Relaxed structures from a DFT study of these cases:
- a 2-atom In cluster on bare θ-TaN(0001), ending in Ta
- a single In adatom on bare θ-TaN(0001), ending in Ta
- a 3-atom In cluster on bare θ-TaN(0001), ending in Ta
- a 4-atom In cluster on bare θ-TaN(0001), ending in Ta

They can include metastable forms and reference structures, such as a clean host or a free molecule. Learned potentials proposed many of the starting structures, and made any amorphous part.

A slab (InN36Ta48), relaxed in PBEsol with the first 36 atoms held:
85
Lattice="10.1499 0 0 -5.0749 8.79 0 0 0 27.1" pbc="T T F"
Ta 0 0 2
Ta 5.075 0 2
Ta 2.537 1.465 2
Ta 7.612 1.465 2
Ta 0 2.93 2
Ta 5.075 2.93 2
Ta -2.538 4.395 2
Ta 2.537 4.395 2
Ta 0 5.86 2
Ta 5.075 5.86 2
Ta -2.538 7.325 2
Ta 2.537 7.325 2
N 3.383 0 3.44
N 8.458 0 3.44
N 0.846 1.465 3.44
N 5.921 1.465 3.44
N -1.692 2.93 3.44
N 3.383 2.93 3.44
N 0.846 4.395 3.44
N 5.921 4.395 3.44
N -1.692 5.86 3.44
N 3.383 5.86 3.44
N -4.229 7.325 3.44
N 0.846 7.325 3.44
Ta 0 0 4.88
Ta 5.075 0 4.88
Ta 2.537 1.465 4.88
Ta 7.612 1.465 4.88
Ta 0 2.93 4.88
Ta 5.075 2.93 4.88
Ta -2.538 4.395 4.88
Ta 2.537 4.395 4.88
Ta 0 5.86 4.88
Ta 5.075 5.86 4.88
Ta -2.538 7.325 4.88
Ta 2.537 7.325 4.88
N 3.383 0 6.319
N 8.458 -0.001 6.318
N 0.846 1.465 6.318
N 5.921 1.465 6.319
N -1.692 2.93 6.319
N 3.383 2.93 6.319
N 0.846 4.395 6.319
N 5.92 4.395 6.318
N -1.692 5.86 6.319
N 3.383 5.861 6.318
N -4.23 7.325 6.318
N 0.846 7.325 6.318
Ta -0.001 -0.001 7.757
Ta 5.075 0 7.757
Ta 2.538 1.465 7.757
Ta 7.612 1.466 7.757
Ta 0 2.93 7.757
Ta 5.075 2.93 7.757
Ta -2.537 4.395 7.757
Ta 2.537 4.394 7.757
Ta -0.001 5.86 7.757
Ta 5.074 5.861 7.757
Ta -2.537 7.325 7.757
Ta 2.538 7.325 7.757
N 3.386 0 9.166
N 8.454 0.007 9.168
N 0.85 1.472 9.161
N 5.92 1.468 9.166
N -1.693 2.932 9.166
N 3.382 2.928 9.166
N 0.845 4.393 9.166
N 5.924 4.389 9.161
N -1.689 5.861 9.166
N 3.379 5.853 9.167
N -4.221 7.325 9.167
N 0.838 7.325 9.161
Ta 0.016 0.027 10.616
Ta 2.537 1.471 10.62
Ta 7.614 1.464 10.618
Ta 0.006 2.933 10.62
Ta 5.08 2.928 10.62
Ta 2.538 4.397 10.618
Ta 7.611 4.389 10.62
Ta 5.09 5.834 10.615
Ta -0.005 5.864 10.62
Ta -2.54 7.325 10.618
Ta 2.506 7.324 10.615
Ta -0.005 8.787 10.62
In 4.229 7.326 12.981

A slab (InN36Ta48), relaxed in PBEsol with the first 36 atoms held:
85
Lattice="10.1499 0 0 -5.0749 8.79 0 0 0 27.1" pbc="T T F"
Ta 0 0 2
Ta 5.075 0 2
Ta 2.537 1.465 2
Ta 7.612 1.465 2
Ta 0 2.93 2
Ta 5.075 2.93 2
Ta -2.538 4.395 2
Ta 2.537 4.395 2
Ta 0 5.86 2
Ta 5.075 5.86 2
Ta -2.538 7.325 2
Ta 2.537 7.325 2
N 3.383 0 3.44
N 8.458 0 3.44
N 0.846 1.465 3.44
N 5.921 1.465 3.44
N -1.692 2.93 3.44
N 3.383 2.93 3.44
N 0.846 4.395 3.44
N 5.921 4.395 3.44
N -1.692 5.86 3.44
N 3.383 5.86 3.44
N -4.229 7.325 3.44
N 0.846 7.325 3.44
Ta 0 0 4.88
Ta 5.075 0 4.88
Ta 2.537 1.465 4.88
Ta 7.612 1.465 4.88
Ta 0 2.93 4.88
Ta 5.075 2.93 4.88
Ta -2.538 4.395 4.88
Ta 2.537 4.395 4.88
Ta 0 5.86 4.88
Ta 5.075 5.86 4.88
Ta -2.538 7.325 4.88
Ta 2.537 7.325 4.88
N 3.383 0 6.317
N 8.458 0 6.317
N 0.846 1.465 6.318
N 5.922 1.465 6.317
N -1.692 2.93 6.317
N 3.383 2.93 6.317
N 0.846 4.395 6.317
N 5.92 4.395 6.316
N -1.693 5.861 6.317
N 3.383 5.859 6.317
N -4.229 7.325 6.317
N 0.846 7.325 6.316
Ta 5.076 0 7.756
Ta 2.539 1.465 7.758
Ta 7.613 1.465 7.759
Ta -0.001 2.931 7.757
Ta 5.076 2.93 7.756
Ta -2.539 4.396 7.756
Ta 2.537 4.395 7.759
Ta -0.001 5.861 7.756
Ta 5.074 5.859 7.756
Ta -2.538 7.325 7.759
Ta 2.536 7.324 7.756
Ta 5.074 8.789 7.758
N 0.846 1.465 9.166
N 5.929 1.465 9.165
N 3.392 2.933 9.162
N 8.45 2.936 9.162
N 0.844 4.404 9.162
N 5.92 4.395 9.161
N -1.696 5.867 9.165
N 3.379 5.853 9.165
N 0.846 7.325 9.161
N 5.92 7.316 9.162
N -1.683 8.786 9.162
N 3.376 8.785 9.162
Ta 5.092 0.006 10.615
Ta 2.551 1.465 10.615
Ta 7.632 1.465 10.632
Ta -0.007 2.942 10.614
Ta 5.091 2.924 10.615
Ta -2.541 4.413 10.616
Ta 2.528 4.379 10.631
Ta 5.062 5.848 10.615
Ta -0.013 5.872 10.615
Ta -2.547 7.342 10.633
Ta 2.534 7.308 10.616
Ta 5.069 8.779 10.614
In 0.843 1.463 12.985

A slab (InN36Ta48, net moment 7.4 μB), relaxed in r2SCAN+rVV10 with the first 36 atoms held:
85
Lattice="10.1499 0 0 -5.0749 8.79 0 0 0 27.1" pbc="T T F"
Ta 0 0 2
Ta 5.075 0 2
Ta 2.537 1.465 2
Ta 7.612 1.465 2
Ta 0 2.93 2
Ta 5.075 2.93 2
Ta -2.538 4.395 2
Ta 2.537 4.395 2
Ta 0 5.86 2
Ta 5.075 5.86 2
Ta -2.538 7.325 2
Ta 2.537 7.325 2
N 3.383 0 3.44
N 8.458 0 3.44
N 0.846 1.465 3.44
N 5.921 1.465 3.44
N -1.692 2.93 3.44
N 3.383 2.93 3.44
N 0.846 4.395 3.44
N 5.921 4.395 3.44
N -1.692 5.86 3.44
N 3.383 5.86 3.44
N -4.229 7.325 3.44
N 0.846 7.325 3.44
Ta 0 0 4.88
Ta 5.075 0 4.88
Ta 2.537 1.465 4.88
Ta 7.612 1.465 4.88
Ta 0 2.93 4.88
Ta 5.075 2.93 4.88
Ta -2.538 4.395 4.88
Ta 2.537 4.395 4.88
Ta 0 5.86 4.88
Ta 5.075 5.86 4.88
Ta -2.538 7.325 4.88
Ta 2.537 7.325 4.88
N 3.383 0 6.324
N 8.458 0 6.323
N 0.846 1.465 6.324
N 5.92 1.465 6.324
N -1.692 2.93 6.324
N 3.383 2.93 6.324
N 0.845 4.395 6.324
N 5.921 4.395 6.324
N -1.692 5.86 6.324
N 3.383 5.86 6.324
N -4.23 7.325 6.324
N 0.846 7.325 6.324
Ta 5.075 0.001 7.769
Ta 2.538 1.465 7.769
Ta 7.611 1.467 7.768
Ta -0.001 2.93 7.769
Ta 5.074 2.93 7.769
Ta -2.537 4.395 7.769
Ta 2.536 4.393 7.768
Ta 0 5.859 7.769
Ta 5.074 5.861 7.767
Ta -2.536 7.325 7.768
Ta 2.538 7.325 7.767
Ta 5.074 8.789 7.767
N 3.386 -0.001 9.184
N 8.454 0.007 9.183
N 0.849 1.471 9.18
N 5.919 1.468 9.184
N -1.694 2.932 9.184
N 3.381 2.928 9.184
N 0.845 4.392 9.184
N 5.924 4.389 9.18
N -1.689 5.86 9.184
N 3.379 5.853 9.183
N -4.221 7.325 9.183
N 0.839 7.325 9.18
Ta 0.015 0.026 10.638
Ta 7.612 1.465 10.645
Ta 2.537 4.395 10.645
Ta 5.09 5.833 10.639
Ta -2.538 7.325 10.645
Ta 2.507 7.325 10.639
Ta 2.536 1.474 10.652
Ta 0.009 2.933 10.652
Ta 5.084 2.926 10.652
Ta 7.611 4.386 10.653
Ta -0.008 5.866 10.652
Ta -0.008 8.784 10.653
In 4.23 7.324 13.023

A slab (InN36Ta48), relaxed in RPBE with the first 36 atoms held:
85
Lattice="10.1499 0 0 -5.0749 8.79 0 0 0 27.1" pbc="T T F"
Ta 0 0 2
Ta 5.075 0 2
Ta 2.537 1.465 2
Ta 7.612 1.465 2
Ta 0 2.93 2
Ta 5.075 2.93 2
Ta -2.538 4.395 2
Ta 2.537 4.395 2
Ta 0 5.86 2
Ta 5.075 5.86 2
Ta -2.538 7.325 2
Ta 2.537 7.325 2
N 3.383 0 3.44
N 8.458 0 3.44
N 0.846 1.465 3.44
N 5.921 1.465 3.44
N -1.692 2.93 3.44
N 3.383 2.93 3.44
N 0.846 4.395 3.44
N 5.921 4.395 3.44
N -1.692 5.86 3.44
N 3.383 5.86 3.44
N -4.229 7.325 3.44
N 0.846 7.325 3.44
Ta 0 0 4.88
Ta 5.075 0 4.88
Ta 2.537 1.465 4.88
Ta 7.612 1.465 4.88
Ta 0 2.93 4.88
Ta 5.075 2.93 4.88
Ta -2.538 4.395 4.88
Ta 2.537 4.395 4.88
Ta 0 5.86 4.88
Ta 5.075 5.86 4.88
Ta -2.538 7.325 4.88
Ta 2.537 7.325 4.88
N 3.383 0 6.347
N 8.458 0 6.345
N 0.846 1.465 6.346
N 5.92 1.465 6.347
N -1.692 2.93 6.347
N 3.383 2.93 6.347
N 0.846 4.395 6.347
N 5.92 4.395 6.346
N -1.692 5.86 6.347
N 3.383 5.86 6.345
N -4.23 7.325 6.345
N 0.846 7.325 6.346
Ta 0 0 7.812
Ta 5.075 0 7.813
Ta 2.537 1.465 7.813
Ta 7.612 1.466 7.812
Ta -0.001 2.93 7.813
Ta 5.074 2.93 7.813
Ta -2.538 4.395 7.813
Ta 2.537 4.394 7.811
Ta 0 5.86 7.813
Ta 5.075 5.86 7.812
Ta -2.536 7.325 7.812
Ta 2.538 7.325 7.812
N 3.385 0 9.25
N 8.456 0.005 9.248
N 0.848 1.469 9.247
N 5.919 1.467 9.25
N -1.693 2.932 9.25
N 3.382 2.928 9.25
N 0.844 4.393 9.25
N 5.923 4.391 9.247
N -1.689 5.86 9.25
N 3.381 5.856 9.248
N -4.224 7.325 9.249
N 0.841 7.325 9.247
Ta 0.006 0.011 10.727
Ta 2.537 1.469 10.735
Ta 7.613 1.464 10.728
Ta 0.004 2.931 10.735
Ta 5.079 2.929 10.735
Ta 2.538 4.396 10.728
Ta 7.612 4.391 10.735
Ta 5.081 5.849 10.727
Ta -0.003 5.863 10.735
Ta -2.539 7.325 10.728
Ta 2.524 7.325 10.727
Ta -0.003 8.787 10.735
In 4.232 7.324 13.304

A slab (In2N36Ta48), relaxed in PBEsol with the first 36 atoms held:
86
Lattice="10.1499 0 0 -5.0749 8.79 0 0 0 27.1" pbc="T T F"
Ta 0 0 2
Ta 5.075 0 2
Ta 2.537 1.465 2
Ta 7.612 1.465 2
Ta 0 2.93 2
Ta 5.075 2.93 2
Ta -2.538 4.395 2
Ta 2.537 4.395 2
Ta 0 5.86 2
Ta 5.075 5.86 2
Ta -2.538 7.325 2
Ta 2.537 7.325 2
N 3.383 0 3.44
N 8.458 0 3.44
N 0.846 1.465 3.44
N 5.921 1.465 3.44
N -1.692 2.93 3.44
N 3.383 2.93 3.44
N 0.846 4.395 3.44
N 5.921 4.395 3.44
N -1.692 5.86 3.44
N 3.383 5.86 3.44
N -4.229 7.325 3.44
N 0.846 7.325 3.44
Ta 0 0 4.88
Ta 5.075 0 4.88
Ta 2.537 1.465 4.88
Ta 7.612 1.465 4.88
Ta 0 2.93 4.88
Ta 5.075 2.93 4.88
Ta -2.538 4.395 4.88
Ta 2.537 4.395 4.88
Ta 0 5.86 4.88
Ta 5.075 5.86 4.88
Ta -2.538 7.325 4.88
Ta 2.537 7.325 4.88
N 3.384 0.001 6.315
N 8.458 0 6.318
N 0.844 1.466 6.318
N 5.92 1.464 6.316
N -1.692 2.931 6.317
N 3.382 2.929 6.316
N 0.846 4.395 6.318
N 5.92 4.395 6.316
N -1.69 5.859 6.316
N 3.384 5.86 6.317
N 0.847 7.324 6.317
N 5.919 7.326 6.316
Ta 5.076 0 7.757
Ta 10.147 0.002 7.759
Ta 2.537 1.466 7.757
Ta 7.611 1.465 7.757
Ta -0.002 2.931 7.761
Ta 5.074 2.929 7.755
Ta -2.536 4.394 7.757
Ta 2.538 4.394 7.757
Ta 0.003 5.859 7.759
Ta 5.073 5.861 7.758
Ta -2.537 7.326 7.752
Ta 2.539 7.324 7.76
N 3.389 0.01 9.151
N 8.447 0.002 9.165
N 0.843 1.476 9.167
N 5.917 1.459 9.165
N 3.379 2.924 9.165
N 8.452 2.93 9.168
N 0.852 4.386 9.165
N 5.918 4.391 9.155
N -1.687 5.86 9.16
N 3.387 5.855 9.168
N -4.231 7.33 9.159
N 0.857 7.329 9.167
Ta -0.004 0.018 10.619
Ta 2.52 1.458 10.625
Ta 7.592 1.462 10.615
Ta -0.016 2.942 10.635
Ta 5.066 2.915 10.616
Ta 2.544 4.376 10.615
Ta 7.589 4.405 10.62
Ta 5.096 5.847 10.621
Ta 0.018 5.866 10.618
Ta -2.527 7.343 10.592
Ta 2.556 7.318 10.634
Ta 0.003 8.773 10.626
In -1.593 5.977 13.026
In -4.168 7.492 13.03

A slab (In2N36Ta48), relaxed in PBEsol with the first 36 atoms held:
86
Lattice="10.1499 0 0 -5.0749 8.79 0 0 0 27.1" pbc="T T F"
Ta 0 0 2
Ta 5.075 0 2
Ta 2.537 1.465 2
Ta 7.612 1.465 2
Ta 0 2.93 2
Ta 5.075 2.93 2
Ta -2.538 4.395 2
Ta 2.537 4.395 2
Ta 0 5.86 2
Ta 5.075 5.86 2
Ta -2.538 7.325 2
Ta 2.537 7.325 2
N 3.383 0 3.44
N 8.458 0 3.44
N 0.846 1.465 3.44
N 5.921 1.465 3.44
N -1.692 2.93 3.44
N 3.383 2.93 3.44
N 0.846 4.395 3.44
N 5.921 4.395 3.44
N -1.692 5.86 3.44
N 3.383 5.86 3.44
N -4.229 7.325 3.44
N 0.846 7.325 3.44
Ta 0 0 4.88
Ta 5.075 0 4.88
Ta 2.537 1.465 4.88
Ta 7.612 1.465 4.88
Ta 0 2.93 4.88
Ta 5.075 2.93 4.88
Ta -2.538 4.395 4.88
Ta 2.537 4.395 4.88
Ta 0 5.86 4.88
Ta 5.075 5.86 4.88
Ta -2.538 7.325 4.88
Ta 2.537 7.325 4.88
N 3.384 0 6.318
N 8.458 0 6.317
N 0.847 1.464 6.316
N 5.921 1.465 6.317
N 3.385 2.929 6.317
N 8.456 2.931 6.316
N 0.846 4.396 6.315
N 5.92 4.395 6.318
N -1.694 5.861 6.317
N 3.383 5.859 6.316
N -4.23 7.326 6.317
N 0.845 7.324 6.316
Ta 2.541 1.463 7.758
Ta 7.611 1.466 7.758
Ta 0 2.931 7.751
Ta 5.076 2.929 7.761
Ta 2.538 4.395 7.757
Ta 7.609 4.397 7.758
Ta -0.001 5.861 7.757
Ta 5.073 5.86 7.757
Ta -2.539 7.326 7.761
Ta 2.537 7.324 7.755
Ta -5.073 8.789 7.758
Ta 0.001 8.789 7.757
N 0.852 1.466 9.159
N 5.924 1.46 9.168
N -1.694 2.936 9.159
N 3.393 2.934 9.167
N 0.851 4.405 9.15
N 5.909 4.397 9.165
N -1.694 5.871 9.168
N 3.379 5.854 9.165
N 0.842 7.319 9.166
N 5.914 7.325 9.168
N -1.685 8.781 9.165
N 3.381 8.786 9.155
Ta 10.126 0.013 10.622
Ta 2.556 1.47 10.618
Ta 7.635 1.453 10.622
Ta 0.01 2.946 10.591
Ta 5.093 2.922 10.636
Ta -2.543 4.414 10.619
Ta 2.539 4.376 10.625
Ta -0.018 5.853 10.625
Ta 5.055 5.857 10.616
Ta -2.554 7.336 10.636
Ta 2.529 7.311 10.616
Ta 0.007 8.771 10.616
In 0.963 1.603 13.026
In -1.624 3.094 13.026

A slab (In2N36Ta48), relaxed in PBEsol with the first 36 atoms held:
86
Lattice="10.1499 0 0 -5.0749 8.79 0 0 0 27.1" pbc="T T F"
Ta 0 0 2
Ta 5.075 0 2
Ta 2.537 1.465 2
Ta 7.612 1.465 2
Ta 0 2.93 2
Ta 5.075 2.93 2
Ta -2.538 4.395 2
Ta 2.537 4.395 2
Ta 0 5.86 2
Ta 5.075 5.86 2
Ta -2.538 7.325 2
Ta 2.537 7.325 2
N 3.383 0 3.44
N 8.458 0 3.44
N 0.846 1.465 3.44
N 5.921 1.465 3.44
N -1.692 2.93 3.44
N 3.383 2.93 3.44
N 0.846 4.395 3.44
N 5.921 4.395 3.44
N -1.692 5.86 3.44
N 3.383 5.86 3.44
N -4.229 7.325 3.44
N 0.846 7.325 3.44
Ta 0 0 4.88
Ta 5.075 0 4.88
Ta 2.537 1.465 4.88
Ta 7.612 1.465 4.88
Ta 0 2.93 4.88
Ta 5.075 2.93 4.88
Ta -2.538 4.395 4.88
Ta 2.537 4.395 4.88
Ta 0 5.86 4.88
Ta 5.075 5.86 4.88
Ta -2.538 7.325 4.88
Ta 2.537 7.325 4.88
N 8.456 0.001 6.317
N 0.845 1.464 6.316
N 5.92 1.466 6.317
N -1.691 2.93 6.318
N 3.383 2.93 6.317
N 0.846 4.395 6.317
N 5.922 4.394 6.316
N -1.69 5.859 6.317
N 3.381 5.861 6.316
N -4.229 7.326 6.315
N 0.845 7.325 6.318
N -1.692 8.789 6.316
Ta -0.001 0.001 7.757
Ta 5.073 0 7.757
Ta 2.537 1.464 7.755
Ta 7.611 1.466 7.761
Ta 0.001 2.929 7.757
Ta 5.077 2.929 7.758
Ta -2.534 4.393 7.758
Ta 2.536 4.396 7.758
Ta 0.001 5.859 7.761
Ta 5.075 5.861 7.751
Ta -2.537 7.325 7.756
Ta 2.534 7.327 7.758
N -4.223 7.335 9.15
N 8.456 0.011 9.167
N 0.841 1.458 9.165
N 5.914 1.466 9.169
N -1.684 2.921 9.165
N 3.381 2.927 9.156
N 0.849 4.39 9.168
N 5.927 4.396 9.159
N -1.682 5.864 9.167
N 3.381 5.866 9.159
N 0.834 7.327 9.165
N -1.696 8.784 9.165
Ta 2.529 1.451 10.616
Ta 7.596 1.476 10.635
Ta 0.007 2.911 10.616
Ta 5.052 2.944 10.623
Ta -2.519 4.399 10.618
Ta 2.56 4.382 10.622
Ta 0.018 5.853 10.635
Ta 5.083 5.877 10.591
Ta -2.535 7.306 10.625
Ta 2.533 7.343 10.618
Ta -0.02 8.788 10.616
Ta 5.057 8.783 10.625
In 6.054 4.559 13.03
In 3.453 6.024 13.025

A slab (In2N36Ta48, net moment 6.2 μB), relaxed in r2SCAN+rVV10 with the first 36 atoms held:
86
Lattice="10.1499 0 0 -5.0749 8.79 0 0 0 27.1" pbc="T T F"
Ta 0 0 2
Ta 5.075 0 2
Ta 2.537 1.465 2
Ta 7.612 1.465 2
Ta 0 2.93 2
Ta 5.075 2.93 2
Ta -2.538 4.395 2
Ta 2.537 4.395 2
Ta 0 5.86 2
Ta 5.075 5.86 2
Ta -2.538 7.325 2
Ta 2.537 7.325 2
N 3.383 0 3.44
N 8.458 0 3.44
N 0.846 1.465 3.44
N 5.921 1.465 3.44
N -1.692 2.93 3.44
N 3.383 2.93 3.44
N 0.846 4.395 3.44
N 5.921 4.395 3.44
N -1.692 5.86 3.44
N 3.383 5.86 3.44
N -4.229 7.325 3.44
N 0.846 7.325 3.44
Ta 0 0 4.88
Ta 5.075 0 4.88
Ta 2.537 1.465 4.88
Ta 7.612 1.465 4.88
Ta 0 2.93 4.88
Ta 5.075 2.93 4.88
Ta -2.538 4.395 4.88
Ta 2.537 4.395 4.88
Ta 0 5.86 4.88
Ta 5.075 5.86 4.88
Ta -2.538 7.325 4.88
Ta 2.537 7.325 4.88
N 8.458 0 6.323
N 0.847 1.464 6.322
N 5.921 1.465 6.324
N 3.385 2.93 6.324
N 8.456 2.931 6.322
N 0.847 4.396 6.321
N 5.919 4.395 6.324
N -1.693 5.861 6.324
N 3.383 5.859 6.323
N -4.23 7.325 6.324
N 0.845 7.324 6.323
N -1.691 8.789 6.324
Ta 0.001 0 7.769
Ta 2.541 1.463 7.769
Ta 7.611 1.466 7.769
Ta 0 2.931 7.762
Ta 5.076 2.929 7.773
Ta 2.538 4.395 7.768
Ta 7.609 4.397 7.769
Ta 0 5.861 7.768
Ta 5.073 5.86 7.769
Ta -2.539 7.326 7.773
Ta 2.536 7.324 7.767
Ta 0.001 8.789 7.769
N 0.851 1.466 9.175
N 5.925 1.459 9.185
N -1.694 2.935 9.175
N 3.393 2.933 9.185
N 0.85 4.403 9.168
N 5.91 4.397 9.182
N -1.694 5.87 9.185
N 3.379 5.854 9.185
N 0.842 7.319 9.185
N 5.913 7.326 9.185
N -1.685 8.782 9.182
N 3.381 8.787 9.173
Ta 10.127 0.012 10.648
Ta 2.556 1.47 10.641
Ta 7.634 1.452 10.648
Ta 0.01 2.947 10.614
Ta -2.543 4.414 10.641
Ta 5.054 5.86 10.649
Ta 2.528 7.309 10.647
Ta 0.01 8.772 10.649
Ta 5.095 2.921 10.669
Ta 2.539 4.374 10.655
Ta -0.019 5.851 10.655
Ta -2.556 7.338 10.669
In 0.983 1.62 13.061
In -1.625 3.122 13.061

A slab (In2N36Ta48), relaxed in RPBE with the first 36 atoms held:
86
Lattice="10.1499 0 0 -5.0749 8.79 0 0 0 27.1" pbc="T T F"
Ta 0 0 2
Ta 5.075 0 2
Ta 2.537 1.465 2
Ta 7.612 1.465 2
Ta 0 2.93 2
Ta 5.075 2.93 2
Ta -2.538 4.395 2
Ta 2.537 4.395 2
Ta 0 5.86 2
Ta 5.075 5.86 2
Ta -2.538 7.325 2
Ta 2.537 7.325 2
N 3.383 0 3.44
N 8.458 0 3.44
N 0.846 1.465 3.44
N 5.921 1.465 3.44
N -1.692 2.93 3.44
N 3.383 2.93 3.44
N 0.846 4.395 3.44
N 5.921 4.395 3.44
N -1.692 5.86 3.44
N 3.383 5.86 3.44
N -4.229 7.325 3.44
N 0.846 7.325 3.44
Ta 0 0 4.88
Ta 5.075 0 4.88
Ta 2.537 1.465 4.88
Ta 7.612 1.465 4.88
Ta 0 2.93 4.88
Ta 5.075 2.93 4.88
Ta -2.538 4.395 4.88
Ta 2.537 4.395 4.88
Ta 0 5.86 4.88
Ta 5.075 5.86 4.88
Ta -2.538 7.325 4.88
Ta 2.537 7.325 4.88
N 3.384 0 6.346
N 8.458 0 6.345
N 0.847 1.464 6.344
N 5.921 1.465 6.345
N 3.384 2.929 6.345
N 8.456 2.931 6.344
N 0.846 4.396 6.344
N 5.92 4.395 6.346
N -1.693 5.861 6.345
N 3.383 5.859 6.344
N -4.23 7.326 6.345
N 0.845 7.324 6.345
Ta 0.001 0 7.813
Ta 2.54 1.464 7.813
Ta 7.611 1.466 7.813
Ta 0 2.931 7.808
Ta 5.075 2.93 7.816
Ta 2.537 4.395 7.812
Ta 7.61 4.396 7.813
Ta 0 5.86 7.812
Ta 5.073 5.86 7.812
Ta -2.538 7.325 7.816
Ta 2.537 7.324 7.811
Ta 0.001 8.789 7.812
N 0.851 1.466 9.242
N -1.694 2.935 9.242
N 0.849 4.401 9.237
N 5.911 4.397 9.248
N 3.38 5.855 9.25
N 0.843 7.32 9.25
N -1.685 8.783 9.248
N 3.382 8.787 9.241
N 5.924 1.461 9.251
N 3.392 2.932 9.251
N -1.694 5.869 9.251
N 5.915 7.326 9.251
Ta 10.129 0.014 10.735
Ta 2.552 1.47 10.729
Ta 7.634 1.454 10.735
Ta 0.004 2.938 10.709
Ta 5.093 2.923 10.75
Ta -2.541 4.41 10.729
Ta 2.539 4.375 10.738
Ta -0.018 5.852 10.738
Ta 5.056 5.86 10.729
Ta -2.553 7.338 10.75
Ta 2.528 7.309 10.73
Ta 0.009 8.774 10.729
In 1.019 1.59 13.274
In -1.67 3.14 13.274

A slab (In3N36Ta48), relaxed in PBEsol with the first 36 atoms held:
87
Lattice="10.1499 0 0 -5.0749 8.79 0 0 0 27.1" pbc="T T F"
Ta 0 0 2
Ta 5.075 0 2
Ta 2.537 1.465 2
Ta 7.612 1.465 2
Ta 0 2.93 2
Ta 5.075 2.93 2
Ta -2.538 4.395 2
Ta 2.537 4.395 2
Ta 0 5.86 2
Ta 5.075 5.86 2
Ta -2.538 7.325 2
Ta 2.537 7.325 2
N 3.383 0 3.44
N 8.458 0 3.44
N 0.846 1.465 3.44
N 5.921 1.465 3.44
N -1.692 2.93 3.44
N 3.383 2.93 3.44
N 0.846 4.395 3.44
N 5.921 4.395 3.44
N -1.692 5.86 3.44
N 3.383 5.86 3.44
N -4.229 7.325 3.44
N 0.846 7.325 3.44
Ta 0 0 4.88
Ta 5.075 0 4.88
Ta 2.537 1.465 4.88
Ta 7.612 1.465 4.88
Ta 0 2.93 4.88
Ta 5.075 2.93 4.88
Ta -2.538 4.395 4.88
Ta 2.537 4.395 4.88
Ta 0 5.86 4.88
Ta 5.075 5.86 4.88
Ta -2.538 7.325 4.88
Ta 2.537 7.325 4.88
N 3.383 0 6.314
N 8.458 0.001 6.317
N 0.845 1.466 6.317
N 5.92 1.465 6.317
N -1.692 2.93 6.315
N 3.383 2.929 6.317
N 0.847 4.396 6.317
N 5.92 4.394 6.316
N -1.691 5.86 6.316
N 3.383 5.86 6.315
N -4.23 7.326 6.316
N 0.847 7.324 6.316
Ta -0.001 0 7.76
Ta 2.536 1.465 7.756
Ta 7.61 1.466 7.757
Ta 0 2.932 7.756
Ta 5.075 2.93 7.761
Ta -2.537 4.393 7.756
Ta 2.539 4.394 7.757
Ta 0 5.86 7.759
Ta 5.072 5.86 7.756
Ta -2.536 7.327 7.756
Ta 2.538 7.326 7.756
Ta 0 8.789 7.756
N 3.387 0.006 9.155
N 8.447 0.006 9.166
N 0.846 1.477 9.166
N 5.92 1.454 9.168
N -1.689 2.924 9.157
N 3.373 2.924 9.168
N 0.856 4.388 9.166
N 5.92 4.394 9.161
N -1.69 5.86 9.159
N 3.377 5.86 9.157
N -4.231 7.326 9.159
N 0.856 7.332 9.166
Ta 10.135 0.023 10.624
Ta 2.526 1.458 10.623
Ta 7.6 1.472 10.625
Ta 0 2.943 10.624
Ta 5.062 2.908 10.627
Ta -2.53 4.384 10.608
Ta 2.55 4.388 10.625
Ta 0.027 5.859 10.624
Ta 5.061 5.861 10.608
Ta -2.531 7.336 10.607
Ta 2.548 7.332 10.624
Ta 0 8.776 10.623
In 5.892 4.343 13.034
In -1.604 5.868 13.034
In -4.265 7.402 13.033

A slab (In3N36Ta48), relaxed in PBEsol with the first 36 atoms held:
87
Lattice="10.1499 0 0 -5.0749 8.79 0 0 0 27.1" pbc="T T F"
Ta 0 0 2
Ta 5.075 0 2
Ta 2.537 1.465 2
Ta 7.612 1.465 2
Ta 0 2.93 2
Ta 5.075 2.93 2
Ta -2.538 4.395 2
Ta 2.537 4.395 2
Ta 0 5.86 2
Ta 5.075 5.86 2
Ta -2.538 7.325 2
Ta 2.537 7.325 2
N 3.383 0 3.44
N 8.458 0 3.44
N 0.846 1.465 3.44
N 5.921 1.465 3.44
N -1.692 2.93 3.44
N 3.383 2.93 3.44
N 0.846 4.395 3.44
N 5.921 4.395 3.44
N -1.692 5.86 3.44
N 3.383 5.86 3.44
N -4.229 7.325 3.44
N 0.846 7.325 3.44
Ta 0 0 4.88
Ta 5.075 0 4.88
Ta 2.537 1.465 4.88
Ta 7.612 1.465 4.88
Ta 0 2.93 4.88
Ta 5.075 2.93 4.88
Ta -2.538 4.395 4.88
Ta 2.537 4.395 4.88
Ta 0 5.86 4.88
Ta 5.075 5.86 4.88
Ta -2.538 7.325 4.88
Ta 2.537 7.325 4.88
N 3.385 0.001 6.317
N 8.459 0 6.316
N 0.845 1.464 6.316
N 5.92 1.466 6.318
N -1.692 2.93 6.316
N 3.382 2.93 6.318
N 0.845 4.396 6.318
N 5.92 4.392 6.316
N -1.689 5.859 6.316
N 3.381 5.859 6.317
N -4.229 7.325 6.315
N 0.846 7.326 6.318
Ta 5.076 0.004 7.759
Ta 2.538 1.466 7.76
Ta 7.613 1.466 7.755
Ta -0.001 2.93 7.755
Ta 5.073 2.93 7.761
Ta -2.536 4.392 7.753
Ta 2.533 4.395 7.759
Ta 0.001 5.861 7.761
Ta 5.074 5.857 7.753
Ta -2.535 7.325 7.753
Ta 2.536 7.325 7.76
Ta -5.075 8.789 7.756
N -4.225 7.318 9.146
N 3.385 0.006 9.168
N 8.464 0.004 9.162
N 0.839 1.462 9.162
N 5.925 1.481 9.167
N -1.693 2.933 9.166
N 3.378 2.929 9.173
N 0.83 4.4 9.167
N 5.925 4.38 9.157
N -1.681 5.848 9.157
N 3.377 5.861 9.168
N 0.848 7.329 9.172
Ta 5.089 0.029 10.617
Ta 2.505 1.463 10.627
Ta 7.612 1.47 10.614
Ta -0.004 2.933 10.614
Ta 5.058 2.935 10.646
Ta -2.537 4.394 10.614
Ta 2.506 4.396 10.618
Ta 5.096 5.839 10.598
Ta 0.004 5.877 10.646
Ta -2.531 7.297 10.598
Ta 2.555 7.351 10.627
Ta -5.066 8.773 10.623
In 3.512 5.637 13.011
In -1.555 8.561 13.011
In -3.964 6.868 13.106
